Relaxed structures: F-43m ZnTe(111)B on R-3m Sb2Te3(0001)

4 cells of ZnTe(111)B on 4 of Sb2Te3(0001), with [01-1] along [1-210]; the film is strained by −0.5% and −0.5% in the plane and +0.4% along its normal. The learned potential PET-MAD placed the film on the substrate, for up to three pairs of terminations. DFT then relaxed up to 6 Å on each side of the interface, with the rest of the substrate held and the rest of the film rigid, and the same atoms of each slab alone.

The interface (24 Sb, 64 Te and 28 Zn atoms), relaxed in r2SCAN+rVV10:
116
Lattice="8.5641 0 0 -4.2821 7.4168 0 0 0 67.2" pbc="T T F"
Te 0.005 0 7.329
Te 4.287 0 7.329
Te -2.136 3.709 7.329
Te 2.146 3.709 7.329
Sb 2.145 1.239 9.02
Sb 6.427 1.239 9.02
Sb 0.004 4.948 9.02
Sb 4.286 4.948 9.02
Te 0.002 2.474 10.992
Te 4.284 2.474 10.992
Te -2.139 6.183 10.992
Te 2.143 6.183 10.992
Sb 0 0 12.96
Sb 4.282 0 12.96
Sb -2.141 3.708 12.96
Sb 2.141 3.708 12.96
Te 2.141 1.236 14.661
Te 6.423 1.236 14.661
Te 0 4.944 14.661
Te 4.282 4.944 14.661
Te 0 2.472 17.69
Te 4.282 2.472 17.69
Te -2.141 6.181 17.69
Te 2.141 6.181 17.69
Sb 0 0 19.391
Sb 4.282 0 19.391
Sb -2.141 3.708 19.391
Sb 2.141 3.708 19.391
Te 2.141 1.236 21.365
Te 6.423 1.236 21.365
Te 0 4.944 21.365
Te 4.282 4.944 21.365
Sb 0 2.472 23.339
Sb 4.282 2.472 23.339
Sb -2.141 6.181 23.339
Sb 2.141 6.181 23.339
Te 0 0 25.04
Te 4.282 0 25.04
Te -2.141 3.708 25.04
Te 2.141 3.708 25.04
Te 2.141 1.236 28.069
Te 6.423 1.236 28.069
Te 0 4.944 28.069
Te 4.282 4.944 28.069
Sb 0 2.472 29.77
Sb 4.282 2.472 29.77
Sb -2.141 6.181 29.77
Sb 2.141 6.181 29.77
Te 2.148 3.704 31.721
Te -2.132 3.714 31.762
Te -4.266 7.406 31.753
Te -0.001 7.405 31.761
Sb 6.431 1.231 33.348
Sb 2.146 1.225 33.861
Sb 0.003 4.942 33.858
Sb 4.293 4.944 33.864
Te -0.026 2.463 35.508
Te 4.301 2.46 35.512
Te 2.135 6.206 35.509
Te -2.143 6.182 35.568
Zn 2.14 3.707 36.536
Te 8.547 0.008 38.448
Te 4.288 0.007 38.459
Te 6.418 3.696 38.457
Te 2.135 3.709 39.029
Zn 2.136 1.068 39.506
Zn 6.422 1.235 39.454
Zn -0.147 5.027 39.507
Zn 4.423 5.029 39.506
Te 2.134 1.22 42.149
Te 6.417 1.238 42.107
Te 4.291 4.955 42.149
Te -0.022 4.955 42.151
Zn -0.005 2.473 43.025
Zn 4.277 2.473 43.025
Zn -2.146 6.182 43.025
Zn 2.136 6.182 43.025
Te -0.005 2.473 45.66
Te 4.277 2.473 45.66
Te -2.146 6.182 45.66
Te 2.136 6.182 45.66
Zn 4.277 0.001 46.551
Zn 8.559 0.001 46.551
Zn 2.136 3.709 46.551
Zn 6.418 3.709 46.551
Te 4.277 0.001 49.186
Te 8.559 0.001 49.186
Te 2.136 3.709 49.186
Te 6.418 3.709 49.186
Zn 2.136 1.237 50.077
Zn 6.418 1.237 50.077
Zn -0.005 4.946 50.077
Zn 4.277 4.946 50.077
Te 2.136 1.237 52.712
Te 6.418 1.237 52.712
Te -0.005 4.946 52.712
Te 4.277 4.946 52.712
Zn -0.005 2.473 53.603
Zn 4.277 2.473 53.603
Zn -2.146 6.182 53.603
Zn 2.136 6.182 53.603
Te -0.007 2.484 56.225
Te -2.142 6.18 56.226
Te 2.126 6.181 56.225
Te 4.274 2.475 56.254
Zn 8.556 0.005 57.079
Zn -2.14 3.718 57.166
Zn 2.126 3.718 57.166
Zn -0.008 7.412 57.168
Te 8.556 0.005 59.752
Zn 2.293 1.33 59.846
Zn 6.253 1.327 59.843
Te -1.938 3.833 59.814
Te 1.917 3.834 59.811
Zn 4.273 4.768 59.845
Te -0.01 7.168 59.815

The strained slab of F-43m ZnTe(111)B alone (28 Te and 28 Zn atoms), relaxed in r2SCAN+rVV10:
56
Lattice="8.5641 0 0 -4.2821 7.4168 0 0 0 35.84" pbc="T T F"
Te -2.139 3.709 7.138
Te 0.054 0.026 7.296
Te 4.209 0.043 7.298
Te 2.146 3.649 7.295
Zn 2.132 6.186 7.873
Zn 6.425 1.423 8.314
Zn 4.447 4.849 8.313
Zn -0.16 4.85 8.314
Zn 2.135 1.239 8.516
Te 6.413 1.249 10.969
Te -0.016 4.947 10.968
Te 4.28 4.946 10.967
Te 2.131 1.243 11.078
Zn -0.008 2.477 11.884
Zn 4.274 2.477 11.884
Zn -2.149 6.186 11.884
Zn 2.133 6.186 11.884
Te -0.008 2.477 14.519
Te 4.274 2.477 14.519
Te -2.149 6.186 14.519
Te 2.133 6.186 14.519
Zn 4.274 0.005 15.41
Zn 8.556 0.005 15.41
Zn 2.133 3.713 15.41
Zn 6.415 3.713 15.41
Te 4.274 0.005 18.045
Te 8.556 0.005 18.045
Te 2.133 3.713 18.045
Te 6.415 3.713 18.045
Zn 2.133 1.241 18.936
Zn 6.415 1.241 18.936
Zn -0.008 4.95 18.936
Zn 4.274 4.95 18.936
Te 2.133 1.241 21.572
Te 6.415 1.241 21.572
Te -0.008 4.95 21.572
Te 4.274 4.95 21.572
Zn -0.008 2.477 22.463
Zn 4.274 2.477 22.463
Zn -2.149 6.186 22.463
Zn 2.133 6.186 22.463
Te -0.01 2.488 25.085
Te 4.271 2.479 25.113
Te -2.146 6.184 25.085
Te 2.123 6.184 25.085
Zn 8.553 0.009 25.938
Zn -2.143 3.722 26.026
Zn 2.123 3.722 26.025
Zn -0.011 7.416 26.027
Te 8.553 0.009 28.611
Zn 2.291 1.334 28.705
Zn 6.25 1.331 28.702
Te -1.94 3.837 28.673
Te 1.914 3.838 28.671
Zn 4.27 4.772 28.704
Te -0.013 7.171 28.674

The interface (24 Sb, 64 Te and 28 Zn atoms), relaxed in r2SCAN+rVV10:
116
Lattice="8.5641 0 0 -4.2821 7.4168 0 0 0 71.68" pbc="T T F"
Te 0.005 0 7.621
Te 4.287 0 7.621
Te -2.136 3.709 7.621
Te 2.146 3.709 7.621
Sb 2.145 1.239 9.312
Sb 6.427 1.239 9.312
Sb 0.004 4.948 9.312
Sb 4.286 4.948 9.312
Te 0.002 2.474 11.284
Te 4.284 2.474 11.284
Te -2.139 6.183 11.284
Te 2.143 6.183 11.284
Sb 0 0 13.252
Sb 4.282 0 13.252
Sb -2.141 3.708 13.252
Sb 2.141 3.708 13.252
Te 2.141 1.236 14.953
Te 6.423 1.236 14.953
Te 0 4.944 14.953
Te 4.282 4.944 14.953
Te 0 2.472 17.982
Te 4.282 2.472 17.982
Te -2.141 6.181 17.982
Te 2.141 6.181 17.982
Sb 0 0 19.683
Sb 4.282 0 19.683
Sb -2.141 3.708 19.683
Sb 2.141 3.708 19.683
Te 2.141 1.236 21.657
Te 6.423 1.236 21.657
Te 0 4.944 21.657
Te 4.282 4.944 21.657
Sb 0 2.472 23.63
Sb 4.282 2.472 23.63
Sb -2.141 6.181 23.63
Sb 2.141 6.181 23.63
Te 0 0 25.332
Te 4.282 0 25.332
Te -2.141 3.708 25.332
Te 2.141 3.708 25.332
Te 2.141 1.236 28.36
Te 6.423 1.236 28.36
Te 0 4.944 28.36
Te 4.282 4.944 28.36
Sb 0 2.472 30.062
Sb 4.282 2.472 30.062
Sb -2.141 6.181 30.062
Sb 2.141 6.181 30.062
Te 0.006 0.01 32.038
Te 4.27 0.009 32.044
Te -2.142 3.71 32.027
Te 2.137 3.699 32.039
Sb 2.151 1.231 34.014
Sb 6.432 1.233 34.013
Sb 0.006 4.94 34.014
Sb 4.288 4.942 34.005
Te -0.029 2.492 35.712
Te 4.297 2.492 35.705
Te -2.15 6.159 35.708
Te 2.135 6.188 35.699
Te 0.066 0.039 38.836
Te 4.233 0.043 38.843
Te 2.151 3.654 38.837
Zn 2.148 1.246 39.938
Zn 6.435 0.675 39.995
Zn 0.504 5.238 39.996
Zn 3.799 5.238 39.998
Te 6.434 1.268 42.548
Te 2.152 1.249 42.563
Te -0.005 4.949 42.551
Te 4.31 4.947 42.551
Zn 0.034 2.473 43.438
Zn 4.274 2.471 43.438
Zn -2.128 6.218 43.438
Zn 2.155 6.193 43.444
Te 0.007 2.49 46.077
Te 4.289 2.49 46.077
Te -2.134 6.198 46.077
Te 2.148 6.198 46.077
Zn 0.007 0.017 46.968
Zn 4.289 0.017 46.968
Zn -2.134 3.726 46.968
Zn 2.148 3.726 46.968
Te 0.007 0.017 49.603
Te 4.289 0.017 49.603
Te -2.134 3.726 49.603
Te 2.148 3.726 49.603
Zn 2.148 1.253 50.495
Zn 6.43 1.253 50.495
Zn 0.007 4.962 50.495
Zn 4.289 4.962 50.495
Te 2.148 1.253 53.13
Te 6.43 1.253 53.13
Te 0.007 4.962 53.13
Te 4.289 4.962 53.13
Zn 0.007 2.49 54.021
Zn 4.289 2.49 54.021
Zn -2.134 6.198 54.021
Zn 2.148 6.198 54.021
Te 0.007 2.49 56.656
Te 4.289 2.49 56.656
Te -2.134 6.198 56.656
Te 2.148 6.198 56.656
Zn 0.007 0.009 57.521
Zn 4.29 0.02 57.49
Zn -2.142 3.732 57.515
Zn 2.154 3.731 57.499
Te 4.3 0.027 60.22
Te 2.29 3.811 60.165
Te 6.297 3.815 60.208
Te 4.298 7.268 60.219
Zn 0.019 4.869 60.45
Zn 2.069 1.313 60.456
Zn 6.531 1.312 60.463
Zn 4.283 4.952 61.704
Te 4.038 4.769 64.083

The strained slab of F-43m ZnTe(111)B alone (28 Te and 28 Zn atoms), relaxed in r2SCAN+rVV10:
56
Lattice="8.5641 0 0 -4.2821 7.4168 0 0 0 38.4" pbc="T T F"
Te 0.081 0.049 6.577
Te 4.242 0.057 6.576
Te 2.165 3.664 6.577
Zn 6.445 0.675 7.734
Zn 2.161 1.258 7.69
Zn 0.523 5.256 7.735
Zn 3.803 5.253 7.742
Te 2.157 1.256 10.313
Te 6.44 1.272 10.29
Te 0.001 4.957 10.29
Te 4.313 4.956 10.296
Zn 0.037 2.481 11.183
Zn 4.281 2.478 11.183
Zn -2.122 6.223 11.183
Zn 2.158 6.199 11.19
Te 0.013 2.49 13.821
Te 4.295 2.49 13.821
Te -2.129 6.199 13.821
Te 2.154 6.199 13.821
Zn 0.013 0.018 14.712
Zn 4.295 0.018 14.712
Zn -2.128 3.726 14.712
Zn 2.154 3.726 14.712
Te 0.013 0.018 17.347
Te 4.295 0.018 17.347
Te -2.128 3.726 17.347
Te 2.154 3.726 17.347
Zn 2.154 1.254 18.239
Zn 6.436 1.254 18.239
Zn 0.013 4.963 18.239
Zn 4.295 4.963 18.239
Te 2.154 1.254 20.874
Te 6.436 1.254 20.874
Te 0.013 4.963 20.874
Te 4.295 4.963 20.874
Zn 0.013 2.49 21.765
Zn 4.295 2.49 21.765
Zn -2.129 6.199 21.765
Zn 2.154 6.199 21.765
Te 0.013 2.49 24.4
Te 4.295 2.49 24.4
Te -2.129 6.199 24.4
Te 2.154 6.199 24.4
Zn 4.295 0.02 25.234
Zn 2.16 3.732 25.243
Zn 0.013 0.01 25.266
Zn -2.136 3.733 25.259
Te 2.296 3.812 27.909
Te 4.306 0.028 27.964
Te 6.303 3.816 27.952
Te 4.304 7.269 27.963
Zn 2.075 1.314 28.2
Zn 6.537 1.313 28.207
Zn 0.024 4.869 28.194
Zn 4.289 4.953 29.448
Te 4.043 4.77 31.827
